Relaxed structures: P-6m2 MoC(10-10) on P63mc AlN(10-10)

11 cells of MoC(10-10) on 6 of AlN(10-10), with [1-21-1] along [1-210]; the film is strained by +1.9% and +0.6% in the plane and −0.8% along its normal. The learned potential PET-MAD placed the film on the substrate, for up to three pairs of terminations. DFT then relaxed up to 6 Å on each side of the interface, with the rest of the substrate held and the rest of the film rigid, and the same atoms of each slab alone.

The interface (84 Al, 55 C, 55 Mo and 84 N atoms), relaxed in r2SCAN+rVV10:
278
Lattice="-9.3047 0 0 -3.1016 -9.9436 0 0 0 43.2" pbc="T T F"
N -9.306 -6.856 6.94
N -6.205 -6.856 6.94
N -3.103 -6.856 6.94
N -9.306 -1.884 6.94
N -6.205 -1.884 6.94
N -3.103 -1.884 6.94
Al -9.308 -5.106 7.136
Al -6.206 -5.106 7.136
Al -3.104 -5.106 7.136
Al -9.308 -0.134 7.136
Al -6.206 -0.134 7.136
Al -3.104 -0.134 7.136
Al -10.856 -7.439 7.706
Al -7.755 -7.439 7.706
Al -4.653 -7.439 7.706
Al -7.755 -2.468 7.706
Al -4.653 -2.468 7.706
Al -1.552 -2.468 7.706
N -10.858 -9.339 7.769
N -7.757 -9.339 7.769
N -4.655 -9.339 7.769
N -7.756 -4.367 7.769
N -4.655 -4.367 7.769
N -1.553 -4.367 7.769
N -10.857 -6.879 9.579
N -7.755 -6.879 9.579
N -4.654 -6.879 9.579
Al -10.857 -4.994 9.615
Al -7.755 -4.994 9.615
Al -4.654 -4.994 9.615
N -7.755 -1.907 9.579
N -4.654 -1.907 9.579
N -1.552 -1.907 9.579
Al -7.755 -0.023 9.615
Al -4.653 -0.023 9.615
Al -1.552 -0.023 9.615
N -9.306 -9.357 10.465
N -6.205 -9.357 10.465
N -3.103 -9.357 10.465
Al -9.306 -7.454 10.461
Al -6.204 -7.454 10.461
Al -3.103 -7.454 10.461
N -9.306 -4.386 10.465
N -6.205 -4.386 10.465
N -3.103 -4.386 10.465
Al -9.306 -2.482 10.461
Al -6.204 -2.482 10.461
Al -3.103 -2.482 10.461
N -9.305 -6.878 12.26
N -6.203 -6.878 12.26
N -3.102 -6.878 12.26
Al -9.305 -4.98 12.26
Al -6.203 -4.98 12.26
Al -3.102 -4.98 12.26
N -9.305 -1.906 12.26
N -6.203 -1.906 12.26
N -3.102 -1.906 12.26
Al -9.305 -0.008 12.26
Al -6.203 -0.008 12.26
Al -3.102 -0.008 12.26
N -10.855 -9.364 13.155
N -7.754 -9.364 13.155
N -4.652 -9.364 13.155
Al -10.856 -7.466 13.155
Al -7.754 -7.466 13.155
Al -4.652 -7.466 13.155
N -7.754 -4.392 13.155
N -4.652 -4.392 13.155
N -1.551 -4.392 13.155
Al -7.754 -2.494 13.155
Al -4.652 -2.494 13.155
Al -1.551 -2.494 13.155
N -10.855 -6.878 14.946
N -7.754 -6.878 14.946
N -4.652 -6.878 14.946
Al -10.855 -4.98 14.946
Al -7.754 -4.98 14.946
Al -4.652 -4.98 14.946
N -7.754 -1.906 14.946
N -4.652 -1.906 14.946
N -1.551 -1.906 14.946
Al -7.754 -0.008 14.946
Al -4.652 -0.008 14.946
Al -1.551 -0.008 14.946
N -9.305 -9.364 15.841
N -6.203 -9.364 15.841
N -3.102 -9.364 15.841
Al -9.305 -7.466 15.841
Al -6.203 -7.466 15.841
Al -3.102 -7.466 15.841
N -9.305 -4.392 15.841
N -6.203 -4.392 15.841
N -3.102 -4.392 15.841
Al -9.305 -2.494 15.841
Al -6.203 -2.494 15.841
Al -3.102 -2.494 15.841
N -9.305 -6.878 17.632
N -6.203 -6.878 17.632
N -3.102 -6.878 17.632
Al -9.305 -4.98 17.632
Al -6.203 -4.98 17.632
Al -3.102 -4.98 17.632
N -9.305 -1.906 17.632
N -6.203 -1.906 17.632
N -3.102 -1.906 17.632
Al -9.305 -0.008 17.632
Al -6.203 -0.008 17.632
Al -3.102 -0.008 17.632
N -10.855 -9.364 18.527
N -7.754 -9.364 18.527
N -4.652 -9.364 18.527
Al -10.856 -7.466 18.527
Al -7.754 -7.466 18.527
Al -4.652 -7.466 18.527
N -7.754 -4.392 18.527
N -4.652 -4.392 18.527
N -1.551 -4.392 18.527
Al -7.754 -2.494 18.527
Al -4.652 -2.494 18.527
Al -1.551 -2.494 18.527
N -10.85 -6.858 20.315
N -7.745 -6.891 20.315
N -4.658 -6.875 20.306
Al -7.751 -4.994 20.309
Al -4.665 -4.978 20.33
Al -1.561 -4.959 20.337
N -7.766 -1.897 20.295
N -4.665 -1.906 20.318
N -1.555 -1.902 20.309
Al -7.761 -0.006 20.314
Al -4.641 -0.008 20.342
Al -1.535 -0.005 20.343
N -9.324 -9.359 21.195
Al -9.304 -7.474 21.197
Al -6.193 -7.49 21.2
Al -3.101 -7.433 21.194
N -9.277 -4.377 21.195
N -3.137 -4.376 21.239
Al -9.308 -2.477 21.195
Al -6.23 -2.505 21.185
Al -3.107 -2.484 21.21
N -6.168 -9.383 21.276
N -3.08 -9.332 21.267
N -6.225 -4.407 21.258
N -3.132 -6.791 22.943
N -6.307 -1.919 22.943
N -9.321 -1.831 22.948
N -9.246 -6.86 22.983
N -6.202 -6.901 22.982
Al -9.293 -4.989 22.973
Al -6.26 -5.025 23.05
N -3.099 -1.944 22.997
Al -6.227 -0.024 22.98
Al -12.346 -9.904 23.08
Al -3.117 -4.897 23.075
Al -3.08 -0.079 23.116
N -7.801 -9.478 23.783
Al -7.73 -7.635 23.815
N -1.485 -4.393 23.762
Al -4.628 -7.4 23.864
Al -10.863 -7.199 23.861
Al -1.529 -2.567 23.909
Al -7.852 -2.445 23.934
Al -4.724 -2.352 23.886
N -10.765 -9.149 23.98
N -4.802 -4.337 24.036
N -4.553 -9.328 24.061
N -7.804 -4.475 24.06
C -3.99 -9.685 25.472
C -10.397 -8.956 25.452
C -8.144 -5.027 25.451
C -5.252 -4.301 25.501
C -11.09 -6.258 25.705
C -9.111 -2.478 25.696
C -6.332 -1.632 25.73
C -7.451 -7.777 25.787
C -4.611 -6.983 25.781
C -2.602 -3.283 25.831
C -3.523 -0.733 25.893
Mo -8.426 -9.725 26.288
Mo -10.114 -4.296 26.3
Mo -5.656 -8.812 26.429
Mo -2.827 -7.923 26.427
Mo -9.268 -7.002 26.389
Mo -6.405 -6.088 26.399
Mo -3.572 -5.195 26.411
Mo -7.267 -3.369 26.422
Mo -1.667 -1.599 26.45
Mo -8.156 -0.725 26.376
Mo -4.47 -2.451 26.484
C -11.691 -9.286 28.036
C -8.878 -8.379 28.004
C -9.666 -5.635 28.002
C -6.84 -4.743 28.041
C -6.034 -7.455 28.081
C -3.199 -6.552 28.077
C -4.027 -3.86 28.093
C -1.2 -2.958 28.082
C -7.721 -2.033 28.07
C -4.934 -1.103 28.095
C -2.095 -0.202 28.095
Mo -7.032 -9.26 28.881
Mo -4.198 -8.361 28.892
Mo -10.68 -7.457 28.869
Mo -7.86 -6.555 28.867
Mo -5.033 -5.648 28.886
Mo -2.2 -4.746 28.876
Mo -8.7 -3.849 28.877
Mo -5.89 -2.937 28.898
Mo -3.062 -2.031 28.904
Mo -9.546 -1.132 28.892
Mo -6.742 -0.22 28.874
C -3.77 -9.717 30.553
C -10.255 -8.813 30.553
C -7.436 -7.909 30.553
C -4.616 -7.005 30.553
C -11.101 -6.101 30.553
C -8.282 -5.197 30.553
C -5.462 -4.293 30.553
C -2.642 -3.389 30.553
C -9.128 -2.486 30.553
C -6.308 -1.581 30.553
C -3.488 -0.678 30.553
Mo -8.425 -9.714 31.381
Mo -5.605 -8.81 31.381
Mo -2.786 -7.907 31.381
Mo -9.271 -7.003 31.381
Mo -6.451 -6.099 31.381
Mo -3.632 -5.195 31.381
Mo -10.117 -4.291 31.381
Mo -7.297 -3.387 31.381
Mo -4.477 -2.483 31.381
Mo -1.658 -1.579 31.381
Mo -8.143 -0.675 31.381
C -11.667 -9.264 33.05
C -8.848 -8.36 33.05
C -6.028 -7.456 33.05
C -3.208 -6.552 33.05
C -9.693 -5.648 33.05
C -6.874 -4.744 33.05
C -4.054 -3.84 33.05
C -1.235 -2.936 33.05
C -7.72 -2.033 33.05
C -4.9 -1.129 33.05
C -2.08 -0.225 33.05
Mo -7.015 -9.261 33.884
Mo -4.195 -8.357 33.884
Mo -10.68 -7.453 33.884
Mo -7.861 -6.549 33.884
Mo -5.041 -5.645 33.884
Mo -2.221 -4.741 33.884
Mo -8.707 -3.837 33.884
Mo -5.887 -2.933 33.884
Mo -3.067 -2.029 33.884
Mo -9.553 -1.125 33.884
Mo -6.733 -0.221 33.884
C -3.773 -9.718 35.613
C -10.258 -8.814 35.613
C -7.439 -7.91 35.613
C -4.619 -7.006 35.613
C -11.104 -6.102 35.613
C -8.284 -5.198 35.613
C -5.465 -4.294 35.613
C -2.645 -3.39 35.613
C -9.13 -2.486 35.613
C -6.311 -1.582 35.613
C -3.491 -0.678 35.613
Mo -8.426 -9.716 36.283
Mo -5.606 -8.812 36.283
Mo -2.787 -7.908 36.283
Mo -9.272 -7.004 36.283
Mo -6.452 -6.1 36.283
Mo -3.632 -5.196 36.283
Mo -10.118 -4.292 36.283
Mo -7.298 -3.388 36.283
Mo -4.478 -2.484 36.283
Mo -1.659 -1.58 36.283
Mo -8.144 -0.676 36.283

The strained slab of P-6m2 MoC(10-10) alone (55 C and 55 Mo atoms), relaxed in r2SCAN+rVV10:
110
Lattice="-9.3047 0 0 -3.1016 -9.9436 0 0 0 24" pbc="T T F"
C -3.783 -9.702 6.742
C -10.269 -8.798 6.742
C -7.449 -7.894 6.742
C -4.629 -6.99 6.742
C -11.114 -6.086 6.741
C -8.295 -5.182 6.742
C -5.475 -4.278 6.742
C -2.655 -3.374 6.742
C -9.141 -2.47 6.742
C -6.321 -1.566 6.741
C -3.501 -0.662 6.742
Mo -8.436 -9.702 7.304
Mo -5.616 -8.798 7.304
Mo -2.797 -7.894 7.304
Mo -9.282 -6.99 7.304
Mo -6.462 -6.086 7.304
Mo -3.643 -5.182 7.304
Mo -10.128 -4.278 7.304
Mo -7.308 -3.374 7.304
Mo -4.489 -2.47 7.304
Mo -1.669 -1.567 7.304
Mo -8.154 -0.662 7.304
C -11.678 -9.25 9.01
C -8.859 -8.346 9.01
C -6.039 -7.442 9.01
C -3.219 -6.538 9.01
C -9.705 -5.634 9.01
C -6.885 -4.73 9.01
C -4.065 -3.826 9.01
C -1.246 -2.923 9.01
C -7.731 -2.019 9.01
C -4.911 -1.115 9.01
C -2.092 -0.211 9.01
Mo -7.026 -9.25 9.815
Mo -4.206 -8.346 9.815
Mo -10.692 -7.442 9.815
Mo -7.872 -6.538 9.815
Mo -5.052 -5.634 9.815
Mo -2.233 -4.73 9.815
Mo -8.718 -3.826 9.815
Mo -5.898 -2.922 9.815
Mo -3.079 -2.018 9.815
Mo -9.564 -1.114 9.815
Mo -6.744 -0.21 9.815
C -3.783 -9.703 11.483
C -10.268 -8.799 11.483
C -7.448 -7.895 11.483
C -4.628 -6.991 11.483
C -11.114 -6.087 11.483
C -8.294 -5.183 11.483
C -5.474 -4.279 11.483
C -2.655 -3.375 11.483
C -9.14 -2.471 11.483
C -6.32 -1.567 11.483
C -3.501 -0.663 11.483
Mo -8.437 -9.7 12.311
Mo -5.618 -8.796 12.311
Mo -2.798 -7.892 12.311
Mo -9.283 -6.988 12.311
Mo -6.464 -6.084 12.311
Mo -3.644 -5.18 12.311
Mo -10.129 -4.276 12.311
Mo -7.309 -3.373 12.311
Mo -4.49 -2.469 12.311
Mo -1.67 -1.565 12.311
Mo -8.155 -0.661 12.311
C -11.679 -9.25 13.98
C -8.86 -8.346 13.98
C -6.04 -7.442 13.98
C -3.221 -6.538 13.98
C -9.706 -5.634 13.98
C -6.886 -4.73 13.98
C -4.066 -3.826 13.98
C -1.247 -2.922 13.98
C -7.732 -2.018 13.98
C -4.912 -1.114 13.98
C -2.093 -0.21 13.98
Mo -7.027 -9.247 14.814
Mo -4.207 -8.343 14.814
Mo -10.693 -7.439 14.814
Mo -7.873 -6.535 14.814
Mo -5.053 -5.631 14.814
Mo -2.234 -4.727 14.814
Mo -8.719 -3.823 14.814
Mo -5.899 -2.919 14.814
Mo -3.08 -2.015 14.814
Mo -9.565 -1.111 14.814
Mo -6.745 -0.207 14.814
C -3.785 -9.704 16.542
C -10.271 -8.8 16.542
C -7.451 -7.896 16.542
C -4.631 -6.992 16.542
C -11.116 -6.088 16.542
C -8.297 -5.184 16.542
C -5.477 -4.28 16.542
C -2.658 -3.376 16.542
C -9.143 -2.472 16.542
C -6.323 -1.568 16.542
C -3.503 -0.664 16.542
Mo -8.438 -9.701 17.213
Mo -5.619 -8.797 17.213
Mo -2.799 -7.893 17.213
Mo -9.284 -6.989 17.213
Mo -6.464 -6.085 17.213
Mo -3.645 -5.181 17.213
Mo -10.13 -4.277 17.213
Mo -7.31 -3.374 17.213
Mo -4.491 -2.47 17.213
Mo -1.671 -1.566 17.213
Mo -8.156 -0.662 17.213
